Relaxed point defects in Ga3AlN4 (Cm)

Each is one defect in a periodic cell, named by the atoms that it adds and removes. Nearby atoms may have rearranged, and its site needn't be the most stable one. Unless it was free, the lattice is the bulk crystal's, which may come from another functional.

One interstitial N atom (Al9Ga27N37, charge -1), relaxed in r2SCAN:
73
Lattice="0 -9.4907 0 9.0704 0 4.8358 -8.3997 -4.7454 4.8317" pbc="T T T"
Ga 0.005 -3.187 0.011
Ga 0.023 -0.012 0.019
N -1.455 -9.495 1.294
N 1.327 -6.989 1.342
N -1.511 -6.321 1.286
N -1.456 -3.168 1.3
Ga -1.262 -7.898 2.404
Ga 4.47 -6.332 2.393
Ga -1.298 -4.762 2.405
Ga 4.53 -3.155 2.429
Ga -1.297 -1.585 2.419
Ga 4.503 -0.004 2.402
Ga -4.45 -11.099 2.841
Ga 1.392 -9.49 2.793
Ga -4.366 -7.889 2.759
Ga -4.393 -4.784 2.801
Ga 1.402 -3.184 2.822
Ga 1.33 -6.394 3.065
N -5.348 -9.429 3.258
N -5.397 -6.356 3.344
N 6.19 -6.348 3.349
N -5.387 -3.254 3.31
N 0.405 -11.097 3.375
N 6.207 -9.51 3.365
N 0.383 -4.743 3.405
N 6.22 -3.168 3.384
N 0.335 -8.015 3.505
N -2.716 -11.082 3.74
N 3.104 -9.498 3.735
N -2.691 -7.912 3.733
N -2.695 -4.761 3.745
N 3.112 -3.167 3.746
N 3.117 -6.325 3.788
Ga -2.593 -12.662 4.846
Ga -2.557 -9.497 4.836
Ga -2.558 -6.343 4.847
Ga 3.245 -11.072 4.854
Ga 3.242 -7.934 4.862
Ga 3.253 -4.737 4.87
N -6.427 -10.935 5.028
Al -5.6 -9.373 5.127
Al -5.759 -12.689 5.21
Al 0.107 -11.092 5.246
Al 5.937 -9.504 5.237
Al -5.694 -6.367 5.214
Al 5.918 -6.333 5.21
Al 5.935 -3.169 5.249
Al 0.084 -7.963 5.321
Al 0.091 -4.751 5.267
N -6.636 -7.924 5.726
N 5.014 -7.915 5.686
N -6.631 -4.864 5.7
N 5.012 -4.755 5.713
N -0.841 -3.177 5.736
N 5.003 -1.593 5.732
N -0.844 -9.536 5.77
N -0.823 -6.347 5.758
N -4.064 -12.664 6.115
N 1.785 -11.086 6.141
N -4.009 -9.464 6.132
N -4.026 -6.341 6.118
N 1.777 -4.763 6.129
N 1.782 -7.929 6.15
Ga 1.953 -9.513 7.289
Ga 1.951 -6.342 7.255
Ga 1.955 -3.181 7.264
Ga -1.199 -12.672 7.654
Ga -1.208 -9.512 7.674
Ga -1.179 -6.336 7.678
N 0.51 -12.698 8.544
N 0.494 -9.492 8.567
N 0.537 -6.347 8.577
Ga 0.66 -11.12 9.659

One interstitial N atom (Al9Ga27N37, charge -3), loosely relaxed in r2SCAN:
73
Lattice="0 -9.4907 0 9.0704 0 4.8358 -8.3997 -4.7454 4.8317" pbc="T T T"
Ga 0.097 -9.397 0.115
Ga 0.098 -6.42 0.114
N -1.551 -9.548 1.271
N -1.554 -6.268 1.272
N -1.459 -3.163 1.285
N 0.631 -7.906 1.359
Ga -1.105 -7.907 2.356
Ga -1.315 -4.75 2.392
Ga -1.314 -1.576 2.393
Ga 1.336 -9.369 2.701
Ga -4.324 -7.908 2.731
Ga 1.333 -6.451 2.698
Ga -4.439 -11.087 2.836
Ga -4.438 -4.73 2.835
Ga 1.396 -3.166 2.772
N 0.401 -11.058 3.333
N 6.178 -9.486 3.349
N -5.338 -9.444 3.302
N -5.338 -6.371 3.304
N 6.179 -6.338 3.349
N 0.399 -4.765 3.333
N -5.457 -12.655 3.375
N 6.265 -3.165 3.41
N -2.713 -11.074 3.744
N 3.081 -9.481 3.702
N -2.638 -7.909 3.689
N 0.379 -7.913 3.724
N 3.078 -6.335 3.7
N -2.713 -4.741 3.745
N 3.115 -3.162 3.708
Ga 3.221 -11.055 4.805
Ga -2.502 -9.465 4.821
Ga -8.366 -7.908 4.838
Ga 3.18 -7.907 4.822
Ga -2.503 -6.352 4.82
Ga 3.221 -4.761 4.803
Ga -2.61 -12.653 4.851
Al 0.112 -11.057 5.209
Al 5.901 -9.497 5.213
Al -5.565 -9.372 5.171
Al -5.566 -6.446 5.172
Al 5.9 -6.322 5.214
Al 0.112 -4.762 5.209
Al -5.923 -12.654 5.318
Al 5.926 -3.164 5.255
Al 0.112 -7.91 5.456
N -6.416 -10.826 5.619
N -6.418 -4.993 5.625
N -6.6 -7.91 5.694
N 4.974 -7.91 5.656
N 4.962 -4.733 5.716
N -0.831 -3.164 5.686
N 4.962 -1.596 5.718
N -0.82 -9.521 5.815
N -0.819 -6.299 5.814
N -4.085 -12.654 6.106
N 1.788 -11.055 6.107
N -3.933 -9.437 6.117
N -3.933 -6.381 6.115
N 1.788 -4.758 6.105
N 1.822 -7.906 6.232
Ga -3.93 -11.065 7.192
Ga -3.93 -4.751 7.191
Ga 1.93 -3.162 7.218
Ga 1.976 -9.508 7.299
Ga -3.812 -7.908 7.27
Ga 1.976 -6.305 7.298
Ga -1.2 -12.657 7.628
Ga -1.163 -9.535 7.724
Ga -1.161 -6.285 7.724
N 0.5 -12.656 8.462
N 0.557 -9.521 8.608
N 0.558 -6.296 8.607

One interstitial N atom (Al9Ga27N37, charge +2, atomic moments summing to 0.7 μB), loosely relaxed in r2SCAN:
73
Lattice="0 -9.4907 0 9.0704 0 4.8358 -8.3997 -4.7454 4.8317" pbc="T T T"
N -1.431 -6.332 1.287
N -1.432 -3.135 1.284
N -1.05 -9.466 1.419
Ga -1.282 -4.733 2.402
Ga -1.191 -7.651 2.616
Ga -1.193 -1.818 2.615
Ga -4.4 -11.061 2.799
Ga 1.485 -9.48 2.836
Ga -4.399 -7.895 2.799
Ga 1.46 -6.275 2.799
Ga -4.4 -4.732 2.813
Ga 1.459 -3.195 2.796
N -5.392 -12.64 3.355
N 0.504 -11.074 3.404
N -5.373 -9.48 3.352
N 0.508 -7.886 3.407
N -5.391 -6.318 3.354
N 6.266 -6.322 3.367
N 0.418 -4.735 3.351
N 6.266 -3.153 3.366
N -2.676 -11.066 3.73
N -2.677 -7.892 3.73
N 3.145 -6.287 3.712
N -2.682 -4.733 3.73
N 3.144 -3.183 3.71
N 3.257 -9.48 3.796
Ga -8.128 -4.734 4.686
Ga -8.353 -11.056 4.834
Ga -2.536 -9.479 4.844
Ga -8.352 -7.903 4.832
Ga 3.173 -7.81 4.839
Ga 3.293 -4.734 4.85
Ga 3.17 -1.661 4.839
Ga -2.548 -12.656 4.856
Al 5.334 -9.486 4.899
Ga -2.549 -6.302 4.856
Al -5.66 -12.613 5.216
Al -5.67 -9.481 5.218
Al -5.661 -6.348 5.215
Al 5.946 -6.315 5.223
Al 0.138 -4.735 5.23
Al 5.944 -3.157 5.221
Al 0.128 -11.061 5.28
Al 0.131 -7.898 5.28
N -6.613 -11.058 5.716
N -0.798 -9.48 5.729
N -6.613 -7.905 5.714
N 4.931 -7.84 5.698
N -0.797 -6.314 5.725
N -6.538 -4.735 5.746
N 5.039 -4.737 5.729
N -0.797 -3.156 5.725
N 4.926 -1.638 5.699
N 6.849 -9.483 6.003
N -4.01 -12.616 6.104
N 1.789 -11.056 6.144
N -3.996 -9.48 6.109
N 1.792 -7.898 6.146
N -4.011 -6.344 6.104
N 1.818 -4.731 6.118
Ga -3.869 -4.735 7.117
Ga -3.828 -11.049 7.238
Ga -3.828 -7.91 7.236
Ga 1.988 -6.313 7.228
Ga 1.987 -3.148 7.229
Ga 1.985 -9.477 7.257
Ga -1.16 -12.651 7.65
Ga -1.159 -6.314 7.649
Ga -1.145 -9.482 7.658
N -2.192 -4.738 8.103
N 0.566 -12.647 8.569
N 0.569 -9.48 8.574
N 0.566 -6.313 8.569

One interstitial N atom (Al9Ga27N37, charge -2, atomic moments summing to 0.8 μB), loosely relaxed in r2SCAN:
73
Lattice="0 -9.4907 0 9.0704 0 4.8358 -8.3997 -4.7454 4.8317" pbc="T T T"
Ga 0.056 -9.439 0.045
Ga 0.072 -6.389 0.046
N -1.511 -9.534 1.271
N 0.762 -7.944 1.262
N -1.494 -6.293 1.272
N -1.453 -3.165 1.284
Ga -1.116 -7.915 2.353
Ga -1.301 -4.749 2.398
Ga -1.305 -1.581 2.398
Ga -4.439 -11.085 2.839
Ga 1.366 -9.414 2.762
Ga -4.338 -7.911 2.759
Ga 1.374 -6.389 2.766
Ga -4.438 -4.732 2.839
Ga 1.399 -3.16 2.786
N -5.362 -9.457 3.325
N -5.36 -6.363 3.321
N -5.463 -12.654 3.391
N 0.399 -11.063 3.353
N 6.183 -9.489 3.354
N 6.188 -6.332 3.356
N 0.4 -4.747 3.356
N 6.253 -3.165 3.4
N 0.386 -7.895 3.641
N -2.712 -11.073 3.738
N 3.097 -9.483 3.718
N -2.641 -7.908 3.691
N 3.102 -6.331 3.722
N -2.711 -4.742 3.737
N 3.121 -3.162 3.715
Ga -2.613 -12.653 4.845
Ga 3.237 -11.062 4.817
Ga -2.517 -9.468 4.819
Ga -8.372 -7.911 4.834
Ga 3.217 -7.908 4.833
Ga -2.517 -6.346 4.818
Ga 3.241 -4.752 4.82
Al 0.107 -11.064 5.222
Al 5.916 -9.496 5.224
Al -5.604 -9.379 5.191
Al -5.602 -6.442 5.184
Al 5.926 -6.327 5.226
Al 0.107 -4.75 5.224
Al -5.9 -12.649 5.313
Al 5.933 -3.165 5.253
Al 0.11 -7.905 5.402
N -6.507 -10.809 5.688
N -6.619 -7.908 5.704
N 4.994 -7.91 5.682
N -6.501 -5.009 5.678
N 4.984 -4.739 5.731
N -0.844 -3.161 5.693
N 4.978 -1.593 5.729
N -0.818 -9.51 5.79
N -0.82 -6.303 5.792
N -4.095 -12.651 6.108
N 1.791 -11.06 6.107
N -3.959 -9.45 6.112
N -3.96 -6.367 6.109
N 1.792 -4.753 6.106
N 1.818 -7.906 6.194
Ga -3.914 -11.065 7.206
Ga -3.92 -4.75 7.201
Ga 1.931 -3.162 7.218
Ga 1.97 -9.5 7.275
Ga -3.826 -7.907 7.259
Ga 1.97 -6.313 7.275
Ga -1.212 -12.656 7.622
Ga -1.171 -9.521 7.701
Ga -1.174 -6.297 7.7
N 0.49 -12.658 8.456
N 0.55 -9.508 8.581
N 0.548 -6.315 8.579

One interstitial Ga atom (Al9Ga28N36, charge +3), loosely relaxed in r2SCAN:
73
Lattice="0 -9.4907 0 9.0704 0 4.8358 -8.3997 -4.7454 4.8317" pbc="T T T"
Ga 0 -6.328 0
N 1.677 -3.081 0.93
N 1.678 -0.089 0.929
N -1.481 -9.493 1.3
N -1.423 -6.326 1.292
N -1.481 -3.16 1.301
Ga -1.267 -7.899 2.399
Ga -1.266 -4.753 2.401
Ga -1.294 -1.581 2.39
Ga 4.578 -6.328 2.579
Ga -4.386 -7.899 2.829
Ga -4.387 -4.764 2.828
Ga 1.373 -9.505 2.855
Ga 1.434 -6.33 2.851
Ga 1.374 -3.154 2.856
N -5.369 -12.609 3.41
N 0.371 -11.075 3.394
N -5.366 -9.547 3.413
N 0.426 -7.904 3.363
N -5.404 -6.332 3.384
N 6.288 -6.33 3.398
N 0.428 -4.757 3.364
N 3.115 -9.468 3.705
N -2.675 -7.889 3.726
N -2.675 -4.768 3.725
N 3.115 -3.186 3.706
N -2.757 -11.074 3.776
N 3.128 -6.328 3.779
Ga -4.391 -11.068 4.847
Ga -2.413 -9.382 4.839
Ga -2.536 -6.328 4.844
Ga -2.416 -3.275 4.839
Ga 9.021 -3.124 4.839
Ga 3.233 -1.581 4.756
Ga 9.022 -0.038 4.838
Ga 3.267 -7.92 4.868
Ga 3.267 -4.736 4.867
Al 5.954 -9.46 5.187
Al 0.163 -7.892 5.242
Al -5.714 -6.33 5.24
Al 0.163 -4.767 5.242
Al 5.955 -3.199 5.187
Al -5.899 -12.821 5.256
Al 0.154 -11.075 5.256
Al -5.904 -9.331 5.258
Al 5.959 -6.33 5.272
N 5.026 -1.585 5.563
N -6.569 -11.077 5.705
N 5.016 -7.917 5.743
N -0.794 -6.33 5.719
N 5.016 -4.742 5.742
N -0.752 -9.489 5.752
N -0.754 -3.171 5.751
N -4.051 -12.592 6.064
N 1.846 -11.073 6.127
N -4.049 -9.551 6.068
N 1.825 -7.912 6.149
N -4.026 -6.327 6.107
N 1.825 -4.742 6.148
Ga 1.954 -9.491 7.241
Ga -3.873 -7.896 7.238
Ga -3.874 -4.758 7.237
Ga 1.953 -3.164 7.242
Ga 4.613 -11.081 7.342
Ga 1.965 -6.327 7.259
Ga -1.177 -6.33 7.622
Ga -1.13 -12.66 7.666
Ga -1.128 -9.489 7.668
N -2.167 -14.217 8.154
N -2.165 -7.934 8.155
N 0.521 -6.327 8.546
N 0.583 -12.663 8.594
N 0.586 -9.481 8.595

One interstitial Ga atom (Al9Ga28N36, charge +1), loosely relaxed in r2SCAN:
73
Lattice="0 -9.4907 0 9.0704 0 4.8358 -8.3997 -4.7454 4.8317" pbc="T T T"
Ga -0.005 -3.163 0.007
N -1.663 -9.614 1.245
N -1.607 -6.235 1.235
N -1.458 -3.174 1.284
Ga 0.646 -7.98 1.469
Ga -1.564 -7.924 2.227
Ga -1.329 -4.747 2.396
Ga -1.331 -1.602 2.398
Ga -4.418 -11.08 2.808
Ga -4.465 -7.919 2.825
Ga -4.419 -4.765 2.806
Ga 1.384 -3.18 2.804
Ga 1.544 -9.656 3.001
Ga 1.513 -6.207 2.974
N 6.22 -6.322 3.338
N -5.418 -3.178 3.332
N 6.222 -0.021 3.337
N -5.43 -9.516 3.367
N -5.432 -6.326 3.372
N 0.38 -4.744 3.364
N 6.213 -3.177 3.364
N 0.382 -1.613 3.366
N 0.619 -7.932 3.457
N -2.717 -11.082 3.735
N -2.725 -7.919 3.719
N -2.718 -4.758 3.732
N 3.091 -3.174 3.711
N 3.233 -9.525 3.807
N 3.207 -6.31 3.781
Ga 8.813 -9.487 4.726
Ga 8.906 -6.321 4.748
Ga -2.57 -9.498 4.825
Ga -2.563 -6.342 4.823
Ga -2.54 -3.174 4.806
Ga 3.233 -7.909 4.871
Ga 3.253 -4.71 4.864
Ga 3.252 -1.646 4.872
Al -5.52 -12.668 5.174
Al 0.094 -11.09 5.24
Al -5.71 -9.496 5.227
Al 5.791 -9.541 5.177
Al -5.699 -6.347 5.236
Al 5.83 -6.303 5.182
Al 0.099 -4.754 5.239
Al 5.936 -3.178 5.236
Al 0.129 -7.922 5.261
N -0.823 -9.497 5.713
N -6.654 -7.921 5.716
N 4.979 -7.913 5.737
N -0.819 -6.347 5.71
N 4.969 -4.725 5.728
N -0.826 -3.178 5.686
N 4.96 -1.641 5.732
N -6.497 -14.221 5.823
N -6.583 -11.121 5.77
N -3.95 -12.656 6.131
N 1.773 -11.074 6.111
N -4.036 -9.489 6.104
N -4.018 -6.353 6.106
N 1.778 -4.758 6.112
N 1.794 -7.911 6.16
Ga -3.859 -11.057 7.216
Ga 1.947 -9.505 7.241
Ga -3.882 -7.92 7.235
Ga -3.863 -4.774 7.209
Ga 1.939 -3.171 7.216
Ga 1.944 -6.321 7.251
Ga -1.247 -12.658 7.578
Ga -1.19 -9.485 7.632
Ga -1.201 -6.356 7.624
N 0.471 -12.642 8.432
N 0.53 -9.476 8.551
N 0.518 -6.338 8.555

One interstitial Ga atom (Al9Ga28N36, charge +2, atomic moments summing to 0.8 μB), loosely relaxed in r2SCAN:
73
Lattice="0 -9.4907 0 9.0704 0 4.8358 -8.3997 -4.7454 4.8317" pbc="T T T"
Ga -0.004 -3.172 0.007
N -1.532 -9.547 1.275
N -1.53 -6.287 1.274
N -1.458 -3.172 1.277
Ga 0.631 -7.935 1.412
Ga -1.559 -7.916 2.365
Ga -1.319 -4.737 2.406
Ga 4.501 -3.174 2.401
Ga -1.319 -1.608 2.406
Ga -4.413 -11.074 2.802
Ga -4.484 -7.921 2.832
Ga -4.413 -4.768 2.801
Ga 1.397 -3.177 2.82
Ga 1.502 -9.655 2.983
Ga 1.495 -6.194 2.978
N -5.404 -3.176 3.32
N -5.446 -9.519 3.363
N 0.473 -7.925 3.36
N -5.446 -6.324 3.363
N 6.235 -6.329 3.355
N 0.381 -4.732 3.374
N 6.2 -3.177 3.352
N 0.381 -1.623 3.375
N 6.24 -0.022 3.356
N -2.714 -11.081 3.731
N -2.715 -4.757 3.731
N 3.101 -3.172 3.727
N 3.19 -9.514 3.781
N -2.775 -7.918 3.77
N 3.185 -6.324 3.778
Ga -2.589 -9.515 4.845
Ga -2.589 -6.322 4.845
Ga -2.539 -3.173 4.817
Ga 3.261 -7.918 4.866
Ga 3.265 -4.719 4.866
Ga 3.266 -1.627 4.869
Al -5.518 -12.667 5.154
Al 0.097 -11.093 5.247
Al -5.717 -9.493 5.223
Al 5.87 -9.522 5.207
Al 0.099 -7.922 5.24
Al -5.717 -6.35 5.224
Al 5.874 -6.319 5.206
Al 0.097 -4.75 5.247
Al 5.935 -3.176 5.227
N -0.831 -9.5 5.704
N -6.659 -7.922 5.723
N 5.003 -7.92 5.749
N -0.831 -6.345 5.703
N 4.995 -4.741 5.727
N -0.824 -3.176 5.713
N 4.996 -1.612 5.728
N -6.609 -14.207 5.764
N -6.62 -11.129 5.758
N -3.965 -12.664 6.136
N 1.781 -11.078 6.111
N -4.054 -9.506 6.117
N 1.783 -7.917 6.105
N -4.053 -6.332 6.119
N 1.781 -4.757 6.111
Ga -3.856 -11.069 7.236
Ga 1.944 -9.499 7.215
Ga 1.944 -6.335 7.215
Ga -3.853 -4.767 7.237
Ga 1.956 -3.172 7.211
Ga -1.22 -12.663 7.607
Ga -1.207 -9.478 7.618
Ga -1.208 -6.367 7.616
N 0.514 -12.66 8.49
N 0.52 -9.457 8.521
N 0.52 -6.381 8.519
Ga 0.521 -11.013 9.539
Ga 0.501 -4.82 9.525

One interstitial Al atom (Al10Ga27N36, charge +3), loosely relaxed in r2SCAN:
73
Lattice="0 -9.4907 0 9.0704 0 4.8358 -8.3997 -4.7454 4.8317" pbc="T T T"
Ga 0.009 -9.491 0.015
Ga 0.009 -3.184 0.016
N -1.429 -9.493 1.301
N -1.406 -6.337 1.278
N -1.431 -3.181 1.301
Ga -1.294 -7.916 2.4
Ga -1.293 -4.757 2.4
Ga -1.295 -1.592 2.409
Ga 1.358 -6.341 2.501
Ga -4.441 -11.086 2.771
Ga 1.425 -9.511 2.82
Ga -4.383 -7.925 2.816
Ga -4.383 -4.757 2.816
Ga 1.424 -3.169 2.821
N -5.427 -9.478 3.302
N -5.428 -3.204 3.299
N 6.239 -3.167 3.346
N 6.24 -0.024 3.347
N 0.407 -11.086 3.369
N 0.46 -7.851 3.421
N -5.372 -6.341 3.378
N 6.175 -6.341 3.385
N 0.459 -4.831 3.421
N -2.741 -11.083 3.696
N 3.139 -9.523 3.713
N -2.669 -7.929 3.749
N -2.669 -4.746 3.749
N 3.138 -3.154 3.713
N 3.01 -6.339 3.782
Ga -2.641 -12.621 4.825
Ga -2.641 -9.545 4.825
Ga 3.388 -8.028 4.828
Ga -2.573 -6.338 4.821
Al 1.436 -6.338 4.847
Ga 3.388 -4.65 4.826
Ga 3.278 -1.593 4.831
Al -5.708 -12.7 5.166
Al 0.098 -11.086 5.225
Al -5.708 -9.471 5.167
Al 5.977 -9.522 5.229
Al -0.096 -8.088 5.239
Al 5.968 -6.34 5.248
Al -0.098 -4.592 5.24
Al 5.977 -3.158 5.228
Al -5.7 -6.34 5.253
N -6.633 -11.086 5.55
N -0.913 -12.579 5.749
N -0.911 -9.593 5.749
N -6.645 -7.928 5.728
N 5.055 -7.926 5.734
N -0.722 -6.341 5.68
N -6.644 -4.752 5.727
N 5.055 -4.754 5.733
N 5.021 -1.595 5.704
N 1.748 -7.827 6.023
N 1.747 -4.847 6.023
N -4.075 -12.659 6.123
N 1.785 -11.082 6.092
N -4.075 -9.508 6.123
N -4.007 -6.337 6.105
Ga -3.903 -11.084 7.227
Ga 1.936 -9.499 7.212
Ga -3.856 -7.91 7.215
Ga -3.856 -4.764 7.215
Ga 1.935 -3.176 7.209
Ga 1.989 -6.337 7.389
Ga -1.217 -12.655 7.675
Ga -1.218 -9.518 7.675
Ga -1.149 -6.341 7.661
N 0.529 -12.688 8.518
N 0.527 -9.476 8.517
N 0.543 -6.338 8.593
Ga 0.65 -11.082 9.568

N in place of one Ga atom (Al9Ga26N37, charge +2), loosely relaxed in r2SCAN:
72
Lattice="0 -9.4907 0 9.0704 0 4.8358 -8.3997 -4.7454 4.8317" pbc="T T T"
Ga 0.001 -6.34 0.064
Ga 0.001 -3.147 0.063
N -1.172 -9.489 1
N -1.472 -6.316 1.275
N -1.472 -3.168 1.275
Ga -1.239 -7.875 2.361
Ga -1.292 -4.743 2.409
Ga -1.24 -1.613 2.364
Ga -4.408 -11.06 2.8
Ga 1.316 -9.492 2.812
Ga -4.409 -7.923 2.798
Ga 1.418 -6.319 2.829
Ga -4.396 -4.746 2.806
Ga 1.419 -3.173 2.829
N -5.408 -12.656 3.336
N 6.158 -9.492 3.316
N -5.409 -6.328 3.336
N 0.404 -11.09 3.371
N -5.407 -9.492 3.358
N 0.404 -7.895 3.37
N 6.259 -6.353 3.353
N 0.409 -4.746 3.36
N 6.258 -3.141 3.354
N -2.667 -11.051 3.678
N 3.049 -9.49 3.706
N -2.667 -7.928 3.674
N 3.132 -6.33 3.735
N -2.694 -4.744 3.732
N 3.132 -3.157 3.737
Ga -2.582 -12.647 4.827
Ga 3.236 -11.069 4.847
Ga -2.553 -9.488 4.824
Ga 3.237 -7.908 4.845
Ga -2.582 -6.332 4.825
Ga 3.263 -4.744 4.831
Al -5.78 -12.623 5.166
Al -5.7 -9.491 5.221
Al 5.944 -9.492 5.154
Al 0.1 -7.905 5.25
Al -5.779 -6.36 5.166
Al 5.926 -6.328 5.219
Al 0.099 -4.747 5.222
Al 5.925 -3.164 5.219
Al 0.1 -11.079 5.251
N -6.967 -4.746 5.557
N -6.654 -11.064 5.722
N -0.814 -9.492 5.725
N -6.655 -7.919 5.722
N 5.028 -7.934 5.71
N 5.007 -4.747 5.716
N 5.027 -1.559 5.711
N -0.825 -6.324 5.755
N -0.824 -3.17 5.756
N -4.106 -12.665 6.075
N -4.018 -9.489 6.111
N -4.106 -6.315 6.075
N 1.779 -4.743 6.101
N 1.766 -11.1 6.18
N 1.766 -7.876 6.178
Ga -3.875 -11.084 7.221
Ga -3.876 -7.893 7.222
Ga -3.934 -4.745 7.206
Ga 1.954 -9.488 7.262
Ga 1.969 -6.259 7.252
Ga 1.97 -3.227 7.252
Ga -1.175 -9.491 7.641
Ga -1.202 -12.712 7.665
Ga -1.201 -6.272 7.665
N 0.537 -9.489 8.585
N 0.553 -12.979 8.776
N 0.551 -6.002 8.775
N 0.641 -14.232 9.647

N in place of one Ga atom (Al9Ga26N37, charge -2), loosely relaxed in r2SCAN:
72
Lattice="0 -9.4907 0 9.0704 0 4.8358 -8.3997 -4.7454 4.8317" pbc="T T T"
Ga 0.084 -9.485 0.045
N -1.512 -6.277 1.205
N -1.455 -9.454 1.261
N -1.424 -3.126 1.303
Ga -1.162 -10.989 2.404
Ga -1.313 -7.851 2.373
Ga -1.258 -4.75 2.397
Ga 4.302 -0.041 2.355
Ga -4.367 -11.082 2.804
Ga -4.437 -7.924 2.767
Ga 1.377 -6.284 2.773
Ga -4.414 -4.763 2.808
Ga 1.486 -3.09 2.775
N -5.377 -12.644 3.322
N -5.4 -9.512 3.328
N 6.095 -9.494 3.337
N -5.417 -6.356 3.284
N 6.21 -6.328 3.323
N 0.447 -4.602 3.326
N 0.607 -10.989 3.411
N 0.09 -7.385 3.426
N 6.232 -3.177 3.368
N -2.634 -11.079 3.709
N 1.334 -9.665 3.707
N -2.759 -7.927 3.699
N 3.107 -6.369 3.704
N -2.688 -4.759 3.717
N 3.17 -3.205 3.731
N 2.844 -9.658 3.777
Ga -2.564 -9.49 4.812
Ga 3.179 -7.977 4.793
Ga -2.52 -6.356 4.82
Ga 3.25 -4.788 4.826
Ga -2.546 -3.176 4.829
Ga 3.273 -1.669 4.902
Al 0.157 -7.973 5.119
Al -5.733 -12.676 5.198
Al 0.191 -11.018 5.239
Al -5.708 -9.495 5.191
Al 5.939 -9.497 5.211
Al -5.714 -6.315 5.162
Al 5.899 -6.331 5.181
Al 0.111 -4.756 5.193
Al 5.968 -3.173 5.239
N -6.562 -4.757 5.528
N -6.648 -11.06 5.672
N -0.84 -9.494 5.721
N -6.619 -7.912 5.669
N 4.964 -7.933 5.662
N 5.002 -4.747 5.708
N -0.8 -3.15 5.711
N 5.04 -1.596 5.721
N -0.822 -6.321 5.776
N -4.047 -12.658 6.085
N -4.038 -9.507 6.093
N 1.78 -7.923 6.119
N -4.038 -6.37 6.071
N 1.789 -4.761 6.101
N 1.816 -11.124 6.179
Ga -3.888 -11.091 7.205
Ga 1.959 -9.505 7.226
Ga -3.852 -7.921 7.214
Ga 1.915 -6.34 7.224
Ga 1.949 -3.206 7.266
Ga -1.217 -12.684 7.624
Ga -1.172 -9.49 7.629
Ga -1.211 -6.305 7.651
N 0.502 -12.669 8.549
N 0.543 -9.486 8.545
N 0.512 -6.317 8.562
Ga 0.654 -11.079 9.645
Ga 0.681 -7.898 9.658

N in place of one Ga atom (Al9Ga26N37, charge -4), loosely relaxed in r2SCAN:
72
Lattice="0 -9.4907 0 9.0704 0 4.8358 -8.3997 -4.7454 4.8317" pbc="T T T"
N -1.453 -6.301 1.245
N -1.453 -3.188 1.244
N -1.495 -9.491 1.289
Ga -1.349 -7.891 2.369
Ga -1.275 -4.744 2.388
Ga -1.347 -1.599 2.369
Ga 1.315 -9.494 2.752
Ga 1.418 -6.346 2.794
Ga -4.413 -4.749 2.817
Ga 1.418 -3.151 2.795
Ga -4.437 -11.109 2.857
Ga -4.439 -7.879 2.852
N 0.333 -7.856 3.284
N 6.235 -6.317 3.349
N 0.432 -4.748 3.343
N 0.334 -1.642 3.287
N -5.412 -9.495 3.364
N 6.309 -9.492 3.414
N -5.439 -6.293 3.367
N -5.439 -3.205 3.367
N 6.236 -3.176 3.351
N 4.767 -9.494 3.645
N -2.694 -11.066 3.714
N -2.697 -7.911 3.713
N 3.138 -6.336 3.7
N -2.678 -4.744 3.696
N 3.136 -3.16 3.704
N 2.329 -9.493 4.246
Ga 3.484 -8.069 4.584
Ga 3.457 -1.439 4.618
Ga -2.559 -9.488 4.824
Ga 9.017 -9.491 4.838
Ga 3.254 -4.75 4.815
Ga -2.579 -12.656 4.855
Ga -2.579 -6.323 4.856
Al -5.671 -12.672 5.245
Al 0.24 -11.039 5.185
Al -5.683 -9.493 5.226
Al 5.837 -9.495 5.234
Al 0.246 -7.95 5.183
Al -5.671 -6.315 5.246
Al 5.936 -6.32 5.223
Al 0.116 -4.749 5.217
Al 5.935 -3.175 5.223
N -6.655 -11.069 5.696
N -0.784 -9.494 5.688
N -6.656 -7.919 5.696
N -0.783 -6.349 5.683
N -6.679 -4.749 5.692
N 5.002 -4.748 5.712
N -0.785 -3.148 5.683
N 5.05 -7.839 5.826
N 5.044 -1.659 5.828
N -4.038 -12.504 5.97
N -4.038 -6.473 5.972
N -4.013 -9.487 6.118
N 1.791 -4.748 6.101
N 1.817 -11.142 6.188
N 1.815 -7.847 6.19
Ga -3.865 -11.119 7.178
Ga 1.977 -9.492 7.154
Ga -3.866 -7.854 7.183
Ga 1.942 -6.32 7.242
Ga 1.942 -3.178 7.244
Ga -1.215 -12.66 7.602
Ga -1.155 -9.492 7.61
Ga -1.213 -6.324 7.602
N 0.553 -9.492 8.537
N 0.511 -12.671 8.561
N 0.512 -6.311 8.56
Ga 0.68 -11.074 9.632
Ga 0.68 -7.909 9.631
